Relaxed structures from a DFT study of interstitial C near the interface of SiO2 on the polar faces of 4H-SiC

They can include metastable forms and reference structures, such as a clean host or a free molecule. Learned potentials proposed many of the starting structures, and made any amorphous part.

A periodic cell (C92H8O63Si120, net moment 2 μB), relaxed in HSE06:
283
Lattice="11.0972 0 0 -0.4268 11.089 0 -0.8096 0.6209 25.9901" pbc="T T T"
C 4.04 4.628 0.473
C 0.92 5.285 0.644
C 3.145 7.623 0.599
C 7.942 1.042 0.739
C 4.919 1.633 0.651
C 6.137 6.864 0.681
C 8.256 9.028 0.707
C 10.835 0.113 0.773
C 1.872 2.377 0.762
C 9.986 3.046 0.779
C 7.017 3.88 0.761
C 9.152 6.063 0.795
C 0.165 8.288 0.807
C 5.289 9.826 0.766
C 2.304 10.556 0.761
Si 2.683 5.833 1.067
Si 3.614 2.898 1.23
Si 5.725 5.122 1.257
Si 4.859 8.095 1.296
Si 1.882 8.812 1.341
Si 7.017 10.326 1.275
Si 1.446 0.658 1.386
Si 6.579 2.174 1.361
Si 0.58 3.574 1.365
Si 8.715 4.315 1.387
Si -0.253 6.574 1.412
Si 7.829 7.319 1.35
Si 9.966 9.498 1.383
Si 4.019 11.042 1.367
Si 9.614 1.364 1.498
C 2.628 5.807 2.96
C 6.575 2.159 3.248
C 3.61 2.899 3.164
C 0.583 3.594 3.242
C 5.71 5.114 3.156
C 7.851 7.321 3.238
C 4.862 8.068 3.179
C 1.897 8.797 3.234
C 7.018 10.313 3.193
C 4.025 11.027 3.249
C 1.46 0.664 3.265
C 9.584 1.385 3.331
C 8.709 4.354 3.258
C -0.262 6.564 3.268
C 9.988 9.52 3.264
Si 4.32 6.307 3.566
Si 5.295 3.412 3.848
Si 2.303 4.114 3.783
Si 1.459 7.058 3.814
Si 6.571 8.571 3.839
Si 6.161 0.433 3.866
Si 3.18 1.176 3.858
Si 0.193 1.887 3.915
Si 8.285 2.633 3.892
Si 10.423 4.836 3.882
Si 7.416 5.598 3.857
Si 9.559 7.803 3.884
Si 3.606 9.285 3.87
Si 0.613 10.021 3.881
Si 8.715 10.751 3.9
C 3.921 6.191 5.292
C 2.274 4.052 5.71
C 1.391 7.088 5.724
C 6.665 8.653 5.741
C 6.177 0.433 5.762
C 3.196 1.18 5.762
C 0.191 1.875 5.791
C 8.304 2.631 5.777
C 5.327 3.421 5.762
C 10.463 4.836 5.765
C 7.55 5.583 5.752
C 9.571 7.825 5.767
C 3.634 9.291 5.777
C 0.639 10.029 5.774
C 8.753 10.777 5.782
C 5 6.517 6.059
Si 2.538 5.775 6.348
Si 1.492 0.668 6.402
Si 9.588 1.397 6.392
Si 6.593 2.149 6.389
Si 3.615 2.91 6.384
Si 0.616 3.587 6.379
Si 8.781 4.344 6.381
Si -0.268 6.585 6.368
Si 7.877 7.347 6.366
Si 1.915 8.783 6.385
Si 10.025 9.539 6.398
Si 7.061 10.332 6.407
Si 4.045 11.037 6.399
Si 5.931 5.056 6.483
Si 5.021 8.244 6.497
C 2.781 5.851 8.238
C -0.206 6.585 8.246
C 7.876 7.342 8.245
C 1.496 0.676 8.293
C 9.596 1.399 8.266
C 6.601 2.132 8.276
C 3.629 2.897 8.284
C 0.66 3.628 8.259
C 8.757 4.354 8.266
C 5.79 5.091 8.334
C 1.921 8.8 8.276
C 10.027 9.542 8.284
C 7.038 10.302 8.303
C 4.052 11.037 8.299
C 4.927 8.129 8.357
Si 9.175 6.117 8.836
Si 7.899 0.929 8.935
Si 4.898 1.667 8.95
Si 1.928 2.407 8.926
Si 10.063 3.108 8.865
Si 7.035 3.84 8.893
Si 4.059 4.615 8.911
Si 1.067 5.351 8.908
Si 6.192 6.846 8.925
Si 3.211 7.582 8.908
Si 0.212 8.305 8.901
Si 8.314 9.057 8.912
Si 2.349 10.529 8.918
Si -0.646 11.272 8.912
Si 5.337 9.832 8.979
C 10.076 3.098 10.723
C 7.016 3.841 10.729
C 9.179 6.125 10.683
C 7.901 0.931 10.843
C 1.929 2.416 10.832
C 4.057 4.62 10.822
C 1.073 5.349 10.816
C 6.189 6.84 10.812
C 3.213 7.573 10.818
C 0.212 8.301 10.791
C 8.313 9.053 10.808
C 2.348 10.531 10.807
C -0.648 11.281 10.804
C 4.9 1.663 10.88
C 5.333 9.811 10.866
Si 8.761 4.358 11.115
Si 1.492 0.682 11.411
Si 5.793 5.097 11.402
Si -0.238 6.567 11.4
Si 7.905 7.307 11.405
Si 1.916 8.805 11.418
Si 10.033 9.549 11.401
Si 9.61 1.432 11.468
Si 6.628 2.165 11.478
Si 3.62 2.913 11.505
Si 0.627 3.628 11.462
Si 2.786 5.852 11.455
Si 4.92 8.073 11.476
Si 7.046 10.292 11.464
Si 4.037 11.014 11.499
C 8.766 4.345 12.835
C 1.496 0.686 13.268
C 5.837 5.086 13.281
C -0.263 6.537 13.3
C 7.923 7.274 13.296
C 1.898 8.802 13.292
C 10.037 9.564 13.269
C 7.043 10.287 13.348
C 9.604 1.458 13.441
C 6.641 2.18 13.405
C 0.585 3.633 13.413
C 2.804 5.866 13.358
C 4.937 8.062 13.416
C 4.034 10.989 13.416
C 3.601 2.93 13.466
Si 7.66 5.442 13.806
Si 8.379 2.887 13.891
Si 10.218 4.799 13.859
Si 4.573 6.304 13.929
Si 1.442 7.079 13.894
Si 9.619 7.82 13.853
Si 0.638 10.053 13.885
Si 8.752 10.78 13.943
Si 6.186 0.432 13.982
Si 3.177 1.157 13.971
Si 0.245 1.88 13.998
Si 5.366 3.421 13.973
Si 2.266 4.204 14.043
Si 6.684 8.531 13.971
Si 3.571 9.221 14.041
C 8.744 4.413 15.149
H 1.282 7.15 15.341
O 9.565 7.949 15.483
O 0.69 10.22 15.528
O 6.063 0.432 15.595
O 2.963 1.041 15.6
O 5.52 3.634 15.603
O 4.801 6.165 15.558
O 7.014 8.563 15.6
O 8.761 10.514 15.571
O 0.441 1.663 15.657
O 2.003 4.493 15.656
O 3.331 8.942 15.656
Si 8.509 9.004 16.133
Si 1.541 0.549 16.222
H 8.725 4.454 16.234
Si 5.187 4.918 16.528
H 10.402 1.77 17.093
Si 2.401 5.139 17.095
O 2.442 6.753 17.093
Si 3.075 8.248 17.114
Si 6.22 0.748 17.156
O 7.451 1.775 17.32
O 3.879 4.576 17.41
O 6.267 5.279 17.666
O 8.761 8.942 17.701
O 4.888 1.462 17.753
O 4.531 8.19 17.797
O 1.226 11.493 17.822
O 10.016 1.548 17.949
O 6.069 10.408 17.876
O 2.076 9.097 18.063
O 1.5 4.586 18.317
Si 8.604 2.155 18.383
O 8.706 3.776 18.51
Si 5.574 9.07 18.644
O 8.939 6.473 18.708
Si 8.385 7.981 18.937
Si 1.472 10.317 18.938
O 6.776 8.071 19.044
Si 4.545 2.217 19.149
O 2.985 2.607 19.272
Si 5.87 5.036 19.259
O 5.473 3.484 19.424
Si 8.687 5.069 19.486
Si 1.875 3.709 19.641
H 4.823 5.935 19.734
O 0.061 10.017 19.654
O 8.164 1.454 19.773
O 4.854 9.554 19.991
O 7.215 5.225 20.14
O 0.522 3.001 20.176
O 2.502 10.653 20.162
O 4.945 1.161 20.294
O 9.045 8.582 20.266
O 9.781 4.844 20.643
Si 4.049 10.761 20.673
Si 10.084 9.684 20.813
O 2.419 4.66 20.864
Si 8.664 1.157 21.273
Si -0.52 3.586 21.282
O 9.234 10.969 21.303
O 9.536 2.45 21.724
O 1.018 6.682 21.759
O -0.248 9.012 22.071
O 7.34 0.933 22.199
Si 1.636 5.238 22.166
O 4.515 10.669 22.221
O 0.406 4.198 22.48
Si 0.159 7.621 22.758
Si 5.616 11.526 23.061
O 9.915 6.795 23.192
O 2.523 5.49 23.493
O 5.207 1.563 23.829
O 1.115 7.9 24.042
O 8.752 4.448 24.093
O 4.12 3.694 24.216
O 9.718 2.029 24.327
O 5.062 5.999 24.295
O 3.909 8.187 24.257
O 6.652 8.261 24.275
O 2.342 10.116 24.315
O 6.161 10.665 24.299
O -0.019 11.269 24.344
O 2.617 1.584 24.378
Si 9.51 5.867 24.446
O 8.702 10.372 24.355
Si 3.674 5.166 24.588
Si 2.412 8.565 24.747
Si 4.071 2.202 24.753
Si 5.296 7.522 24.805
Si 7.3 9.675 24.842
Si 1.482 11.326 24.908
Si 9.612 11.633 24.902
Si 8.752 3.118 25.051
O -0.184 5.623 25.247
O 8.491 6.752 25.348
O 7.409 2.137 25.351
H 0.988 3 25.657
H 6.249 4.468 25.658
H -0.66 8.875 25.702
H 4.456 10.481 25.665

A periodic cell (C92H8O63Si120, charge +1, net moment 1 μB), relaxed in HSE06:
283
Lattice="11.0972 0 0 -0.4268 11.089 0 -0.8096 0.6209 25.9901" pbc="T T T"
C 4.077 4.617 0.461
C 4.951 1.628 0.643
C 3.183 7.616 0.601
C 7.995 1.017 0.724
C 7.092 3.841 0.686
C 0.981 5.283 0.701
C 6.178 6.85 0.661
C 8.292 9.012 0.693
C 10.873 0.096 0.768
C 1.909 2.366 0.763
C 10.048 3.028 0.791
C 9.202 6.049 0.8
C 0.2 8.275 0.807
C 5.327 9.82 0.761
C 2.337 10.548 0.761
Si 2.76 5.837 1.111
Si 3.647 2.891 1.219
Si 5.8 5.077 1.163
Si 6.628 2.151 1.32
Si 7.868 7.306 1.332
Si 4.896 8.088 1.273
Si 1.913 8.806 1.335
Si 7.058 10.307 1.265
Si 1.478 0.647 1.381
Si 0.633 3.564 1.385
Si 8.769 4.292 1.365
Si -0.209 6.569 1.428
Si 9.998 9.485 1.373
Si 4.052 11.037 1.353
Si 9.658 1.346 1.498
C 5.815 5.029 3.033
C 2.764 5.832 3.071
C 6.625 2.123 3.213
C 3.638 2.894 3.16
C 8.765 4.332 3.243
C 7.882 7.304 3.227
C 4.889 8.064 3.168
C 1.917 8.796 3.235
C 7.046 10.287 3.191
C 4.05 11.027 3.237
C 1.484 0.658 3.264
C 9.623 1.371 3.334
C 0.648 3.602 3.269
C -0.205 6.559 3.286
C 10.01 9.508 3.259
Si 4.536 6.264 3.508
Si 6.189 0.41 3.849
Si 5.342 3.357 3.793
Si 2.369 4.134 3.819
Si 7.466 5.566 3.804
Si 1.513 7.064 3.837
Si 6.589 8.55 3.828
Si 3.197 1.176 3.851
Si 0.228 1.888 3.92
Si 8.32 2.614 3.877
Si 10.466 4.83 3.882
Si 9.588 7.793 3.881
Si 3.616 9.3 3.85
Si 0.625 10.02 3.879
Si 8.736 10.736 3.896
C 4.762 6.001 5.278
C 6.176 0.397 5.748
C 5.344 3.306 5.717
C 7.496 5.568 5.717
C 1.435 7.106 5.747
C 6.558 8.557 5.747
C 3.175 1.208 5.757
C 0.206 1.901 5.797
C 8.311 2.618 5.763
C 2.356 4.163 5.753
C 10.46 4.846 5.766
C 9.553 7.812 5.767
C 3.568 9.382 5.757
C 0.607 10.042 5.777
C 8.723 10.75 5.779
C 4.099 6.704 6.154
Si 1.479 0.678 6.41
Si 9.587 1.389 6.388
Si 6.614 2.094 6.378
Si 3.62 2.912 6.393
Si 0.639 3.623 6.392
Si 8.765 4.337 6.371
Si 5.882 4.945 6.355
Si -0.267 6.587 6.377
Si 7.842 7.319 6.364
Si 1.881 8.827 6.402
Si 10.001 9.533 6.405
Si 7.024 10.28 6.405
Si 4.026 11.086 6.396
Si 4.873 8.323 6.522
Si 2.526 5.844 6.551
C 8.722 4.363 8.248
C 5.7 5.132 8.211
C 7.844 7.34 8.236
C 1.472 0.681 8.297
C 9.572 1.396 8.259
C 6.577 2.132 8.26
C 3.606 2.901 8.288
C 0.631 3.636 8.271
C -0.234 6.589 8.255
C 1.894 8.811 8.29
C 10 9.541 8.287
C 7.007 10.293 8.297
C 4.027 11.045 8.296
C 2.692 5.848 8.391
C 4.878 8.13 8.364
Si 6.985 3.864 8.841
Si 9.143 6.124 8.835
Si 7.874 0.929 8.93
Si 1.899 2.411 8.939
Si 10.029 3.106 8.862
Si 4.009 4.614 8.937
Si 6.155 6.854 8.901
Si 0.181 8.31 8.917
Si 8.286 9.056 8.916
Si 2.323 10.541 8.932
Si -0.671 11.273 8.919
Si 4.874 1.671 8.955
Si 0.995 5.343 8.981
Si 3.16 7.595 8.971
Si 5.309 9.84 8.987
C 10.037 3.102 10.717
C 6.965 3.864 10.684
C 9.144 6.133 10.679
C 7.867 0.937 10.834
C 1.894 2.424 10.839
C 4.025 4.625 10.833
C 6.148 6.842 10.79
C 0.179 8.304 10.803
C 8.28 9.057 10.805
C 2.316 10.538 10.815
C -0.68 11.285 10.806
C 4.867 1.668 10.877
C 1.018 5.349 10.863
C 3.174 7.586 10.854
C 5.299 9.815 10.866
Si 8.718 4.366 11.102
Si 1.458 0.689 11.422
Si 5.756 5.107 11.404
Si -0.283 6.575 11.426
Si 7.865 7.311 11.402
Si 1.877 8.817 11.444
Si 9.999 9.554 11.41
Si 9.575 1.436 11.47
Si 6.592 2.178 11.463
Si 3.587 2.915 11.517
Si 0.583 3.626 11.485
Si 2.744 5.856 11.477
Si 4.888 8.079 11.488
Si 7.013 10.298 11.466
Si 4.005 11.02 11.508
C 8.723 4.349 12.823
C 1.46 0.691 13.275
C 5.803 5.093 13.275
C -0.305 6.545 13.316
C 7.884 7.28 13.291
C 1.86 8.81 13.309
C 10.001 9.57 13.274
C 7.009 10.294 13.344
C 9.568 1.464 13.44
C 6.606 2.191 13.388
C 0.546 3.634 13.425
C 2.769 5.871 13.372
C 4.906 8.069 13.419
C 4.002 10.996 13.42
C 3.567 2.935 13.47
Si 7.622 5.447 13.802
Si 8.34 2.893 13.885
Si 10.175 4.803 13.859
Si 4.541 6.31 13.936
Si 1.404 7.084 13.912
Si 9.578 7.828 13.862
Si 0.601 10.06 13.899
Si 8.716 10.787 13.947
Si 6.155 0.443 13.98
Si 3.144 1.161 13.978
Si 0.209 1.883 14.009
Si 5.333 3.428 13.972
Si 6.651 8.54 13.976
Si 2.229 4.208 14.055
Si 3.539 9.228 14.051
C 8.701 4.417 15.14
H 1.244 7.154 15.358
O 9.522 7.957 15.488
O 0.654 10.228 15.539
O 6.049 0.455 15.591
O 2.933 1.044 15.604
O 5.498 3.642 15.597
O 4.784 6.171 15.559
O 6.98 8.575 15.601
O 8.725 10.525 15.573
O 0.412 1.667 15.664
O 1.971 4.497 15.663
O 3.309 8.947 15.661
Si 8.473 9.017 16.143
Si 1.512 0.555 16.235
H 8.683 4.457 16.225
Si 5.168 4.923 16.531
H 10.387 1.782 17.095
Si 2.379 5.145 17.101
O 2.425 6.759 17.091
Si 3.06 8.253 17.125
Si 6.209 0.757 17.157
O 7.44 1.782 17.324
O 3.858 4.579 17.405
O 6.252 5.284 17.663
O 8.736 8.958 17.707
O 4.877 1.469 17.753
O 4.518 8.195 17.8
O 1.209 11.502 17.831
O 6.054 10.411 17.866
O 10.005 1.558 17.952
O 2.065 9.106 18.069
O 1.48 4.591 18.321
Si 8.595 2.167 18.386
O 8.697 3.789 18.507
Si 5.56 9.077 18.646
O 8.928 6.488 18.712
Si 8.37 7.993 18.946
Si 1.462 10.326 18.946
Si 4.533 2.225 19.147
O 6.761 8.078 19.051
O 2.97 2.605 19.263
Si 5.859 5.046 19.26
O 5.456 3.495 19.422
Si 8.677 5.08 19.485
Si 1.865 3.708 19.638
H 4.813 5.948 19.732
O 0.051 10.02 19.655
O 8.161 1.469 19.78
O 4.844 9.568 19.992
O 7.205 5.232 20.139
O 0.513 3.006 20.184
O 2.492 10.664 20.17
O 4.936 1.175 20.296
O 9.03 8.597 20.275
O 9.773 4.857 20.643
Si 4.041 10.774 20.674
Si 10.077 9.694 20.816
O 2.425 4.657 20.855
Si 8.669 1.171 21.275
Si -0.526 3.603 21.284
O 9.242 10.985 21.312
O 9.53 2.468 21.738
O 1.05 6.703 21.742
Si 1.646 5.249 22.148
O -0.248 9.019 22.072
O 7.349 0.936 22.206
O 4.51 10.686 22.224
O 0.407 4.226 22.477
Si 0.193 7.636 22.745
Si 5.63 11.519 23.059
O 9.976 6.786 23.209
O 2.538 5.501 23.477
O 5.248 1.556 23.862
O 1.151 7.918 24.029
O 8.838 4.445 24.122
O 4.123 3.686 24.2
O 3.947 8.176 24.249
O 9.815 2.026 24.326
O 5.087 5.983 24.289
O 6.702 8.235 24.261
O 2.407 10.115 24.333
O 8.726 10.372 24.344
O 6.176 10.632 24.285
O 0.018 11.216 24.346
O 2.633 1.578 24.376
Si 9.596 5.865 24.468
Si 3.686 5.162 24.562
Si 4.088 2.198 24.744
Si 2.452 8.557 24.738
Si 5.337 7.51 24.781
Si 7.331 9.662 24.821
Si 1.517 11.311 24.905
Si 9.654 11.616 24.891
Si 8.838 3.099 25.053
O 7.51 2.087 25.342
O -0.097 5.643 25.29
O 8.568 6.755 25.361
H 6.36 4.397 25.587
H 1.011 2.996 25.66
H -0.628 8.853 25.702
H 4.495 10.478 25.659

A periodic cell (C92H8O63Si120, charge -1, net moment 1 μB), relaxed in HSE06:
283
Lattice="11.0972 0 0 -0.4268 11.089 0 -0.8096 0.6209 25.9901" pbc="T T T"
C 4.074 4.62 0.466
C 4.953 1.63 0.649
C 3.177 7.619 0.603
C 7.995 1.014 0.737
C 7.097 3.837 0.677
C 0.982 5.284 0.703
C 6.172 6.851 0.664
C 8.288 9.009 0.702
C 10.872 0.096 0.776
C 1.912 2.368 0.772
C 10.051 3.029 0.798
C 9.198 6.048 0.809
C 0.198 8.275 0.814
C 5.324 9.82 0.762
C 2.337 10.549 0.768
Si 2.754 5.843 1.137
Si 3.649 2.897 1.24
Si 5.805 5.071 1.179
Si 6.631 2.155 1.339
Si 4.887 8.088 1.3
Si 7.051 10.303 1.289
Si 1.48 0.651 1.395
Si 0.639 3.569 1.405
Si 8.765 4.292 1.385
Si -0.211 6.566 1.442
Si 7.859 7.3 1.352
Si 1.911 8.805 1.353
Si 9.995 9.482 1.388
Si 4.054 11.038 1.369
Si 9.657 1.346 1.513
C 5.832 5.01 3.013
C 2.753 5.85 3.06
C 6.625 2.119 3.223
C 3.641 2.902 3.167
C 7.871 7.3 3.235
C 4.867 8.065 3.167
C 1.909 8.802 3.243
C 7.041 10.275 3.204
C 4.047 11.032 3.244
C 1.485 0.661 3.271
C 9.626 1.367 3.344
C 0.66 3.607 3.279
C 8.767 4.33 3.254
C -0.217 6.56 3.291
C 10.006 9.505 3.267
Si 4.552 6.237 3.595
Si 5.341 3.379 3.819
Si 2.397 4.164 3.839
Si 7.443 5.565 3.832
Si 1.51 7.064 3.85
Si 6.189 0.407 3.859
Si 3.202 1.187 3.86
Si 0.234 1.896 3.928
Si 8.319 2.614 3.887
Si 10.468 4.828 3.892
Si 9.574 7.787 3.891
Si 6.559 8.52 3.85
Si 3.615 9.296 3.867
Si 0.623 10.021 3.887
Si 8.728 10.729 3.905
C 4.835 5.929 5.258
C 5.384 3.255 5.73
C 7.56 5.532 5.734
C 6.184 0.376 5.756
C 3.176 1.227 5.763
C 0.212 1.903 5.804
C 8.326 2.604 5.773
C 2.365 4.178 5.762
C 10.481 4.837 5.774
C 1.38 7.117 5.75
C 9.533 7.811 5.774
C 6.546 8.543 5.759
C 3.558 9.421 5.766
C 0.601 10.049 5.782
C 8.72 10.744 5.787
C 4.073 6.731 6.115
Si 5.877 4.959 6.279
Si 1.487 0.683 6.404
Si 9.595 1.381 6.386
Si 6.628 2.07 6.379
Si 3.645 2.936 6.377
Si 0.666 3.632 6.389
Si 8.793 4.324 6.375
Si -0.279 6.589 6.372
Si 7.824 7.293 6.353
Si 1.883 8.823 6.387
Si 9.997 9.525 6.4
Si 7.015 10.252 6.402
Si 4.023 11.094 6.392
Si 2.569 5.898 6.509
Si 4.831 8.274 6.497
C 5.708 5.128 8.189
C 7.841 7.335 8.238
C 1.476 0.682 8.3
C 9.578 1.391 8.264
C 6.587 2.125 8.268
C 3.612 2.907 8.286
C 0.635 3.633 8.276
C 8.732 4.353 8.26
C -0.242 6.587 8.26
C 1.892 8.813 8.288
C 10 9.539 8.29
C 7.01 10.291 8.303
C 4.029 11.054 8.302
C 2.681 5.852 8.385
C 4.875 8.147 8.37
Si 6.979 3.87 8.821
Si 9.138 6.12 8.828
Si 7.877 0.924 8.924
Si 4.878 1.677 8.943
Si 1.908 2.415 8.927
Si 10.035 3.104 8.857
Si 4.014 4.632 8.903
Si 6.139 6.851 8.872
Si 3.166 7.59 8.947
Si 0.183 8.306 8.906
Si 8.283 9.049 8.905
Si 2.327 10.539 8.921
Si -0.667 11.27 8.911
Si 1.002 5.347 8.965
Si 5.306 9.838 8.977
C 10.039 3.098 10.721
C 6.966 3.863 10.679
C 9.141 6.131 10.68
C 7.871 0.935 10.837
C 1.897 2.423 10.839
C 4.025 4.627 10.823
C 6.145 6.842 10.783
C 3.172 7.587 10.849
C 0.179 8.303 10.802
C 8.28 9.055 10.806
C 2.317 10.538 10.815
C -0.678 11.282 10.807
C 4.868 1.67 10.876
C 1.015 5.348 10.862
C 5.301 9.821 10.869
Si 8.716 4.363 11.089
Si 1.461 0.688 11.413
Si 6.594 2.18 11.448
Si 5.754 5.108 11.385
Si -0.284 6.573 11.413
Si 7.86 7.309 11.387
Si 1.879 8.815 11.43
Si 9.999 9.551 11.4
Si 9.577 1.434 11.46
Si 3.589 2.921 11.499
Si 0.584 3.626 11.473
Si 2.744 5.856 11.457
Si 4.886 8.079 11.467
Si 7.013 10.297 11.457
Si 4.007 11.023 11.497
C 8.723 4.348 12.816
C 1.46 0.69 13.275
C 5.802 5.093 13.27
C -0.306 6.544 13.313
C 7.882 7.28 13.288
C 1.86 8.81 13.306
C 10 9.569 13.273
C 7.01 10.293 13.344
C 9.569 1.463 13.44
C 6.606 2.191 13.385
C 0.546 3.633 13.425
C 2.768 5.87 13.364
C 4.905 8.069 13.414
C 4.002 10.997 13.419
C 3.567 2.936 13.466
Si 10.175 4.802 13.848
Si 7.622 5.447 13.79
Si 8.34 2.892 13.875
Si 4.539 6.31 13.921
Si 1.404 7.082 13.899
Si 9.577 7.826 13.852
Si 0.602 10.058 13.891
Si 8.716 10.787 13.939
Si 6.156 0.443 13.969
Si 3.144 1.163 13.97
Si 0.208 1.883 14.002
Si 5.333 3.428 13.959
Si 2.231 4.208 14.042
Si 6.648 8.538 13.966
Si 3.54 9.229 14.038
C 8.701 4.417 15.133
H 1.248 7.151 15.348
O 9.52 7.954 15.484
O 0.655 10.224 15.537
O 6.053 0.455 15.587
O 2.933 1.047 15.602
O 5.495 3.64 15.593
O 4.777 6.172 15.553
O 6.976 8.573 15.599
O 8.724 10.524 15.571
O 0.407 1.665 15.665
O 1.98 4.495 15.66
O 3.312 8.953 15.659
Si 8.471 9.014 16.13
Si 1.512 0.554 16.224
H 8.683 4.458 16.218
Si 5.168 4.925 16.517
Si 6.204 0.761 17.147
H 10.38 1.771 17.077
Si 2.384 5.147 17.091
O 2.427 6.761 17.095
Si 3.06 8.257 17.113
O 7.434 1.785 17.33
O 3.863 4.586 17.407
O 4.871 1.475 17.742
O 6.252 5.285 17.654
O 8.732 8.955 17.698
O 4.516 8.198 17.799
O 1.208 11.499 17.825
O 10.004 1.561 17.941
O 6.047 10.419 17.871
O 2.067 9.105 18.07
O 1.484 4.598 18.316
Si 8.595 2.166 18.385
O 8.695 3.787 18.512
Si 5.556 9.082 18.644
O 8.923 6.488 18.712
Si 8.368 7.996 18.938
Si 1.462 10.326 18.942
O 6.758 8.084 19.048
Si 4.529 2.228 19.138
Si 5.854 5.047 19.247
O 2.967 2.611 19.26
O 5.454 3.497 19.416
Si 8.673 5.08 19.487
Si 1.864 3.718 19.636
H 4.81 5.949 19.72
O 0.054 10.018 19.657
O 8.168 1.464 19.778
O 4.84 9.568 19.992
O 7.198 5.234 20.132
O 0.508 3.016 20.172
O 2.493 10.668 20.165
O 4.936 1.175 20.281
O 9.029 8.6 20.265
O 9.767 4.858 20.645
Si 4.042 10.779 20.677
Si 10.079 9.688 20.82
O 2.423 4.663 20.852
Si 8.668 1.168 21.279
Si -0.525 3.604 21.286
O 9.242 10.982 21.306
O 9.533 2.466 21.727
O 1.038 6.695 21.743
O -0.253 9.005 22.068
O 7.343 0.941 22.196
Si 1.65 5.25 22.158
O 4.513 10.698 22.22
O 0.414 4.217 22.471
Si 0.187 7.625 22.761
Si 5.629 11.529 23.072
O 9.967 6.778 23.212
O 2.543 5.5 23.476
O 5.244 1.571 23.855
O 1.154 7.915 24.026
O 8.842 4.434 24.119
O 4.11 3.688 24.197
O 3.941 8.18 24.246
O 9.809 2.022 24.325
O 5.077 5.99 24.282
O 6.689 8.245 24.259
O 2.39 10.112 24.327
O 8.722 10.374 24.347
O 6.181 10.638 24.28
O 0.016 11.224 24.349
O 2.64 1.57 24.376
Si 9.584 5.859 24.483
Si 3.684 5.164 24.585
Si 4.086 2.204 24.762
Si 5.328 7.513 24.798
Si 2.45 8.559 24.756
Si 7.328 9.662 24.84
Si 1.515 11.311 24.921
Si 9.652 11.616 24.908
Si 8.839 3.096 25.071
O 7.515 2.077 25.348
O -0.105 5.649 25.288
O 8.545 6.743 25.361
H 6.38 4.379 25.581
H 1.013 3 25.669
H -0.631 8.854 25.71
H 4.495 10.486 25.662
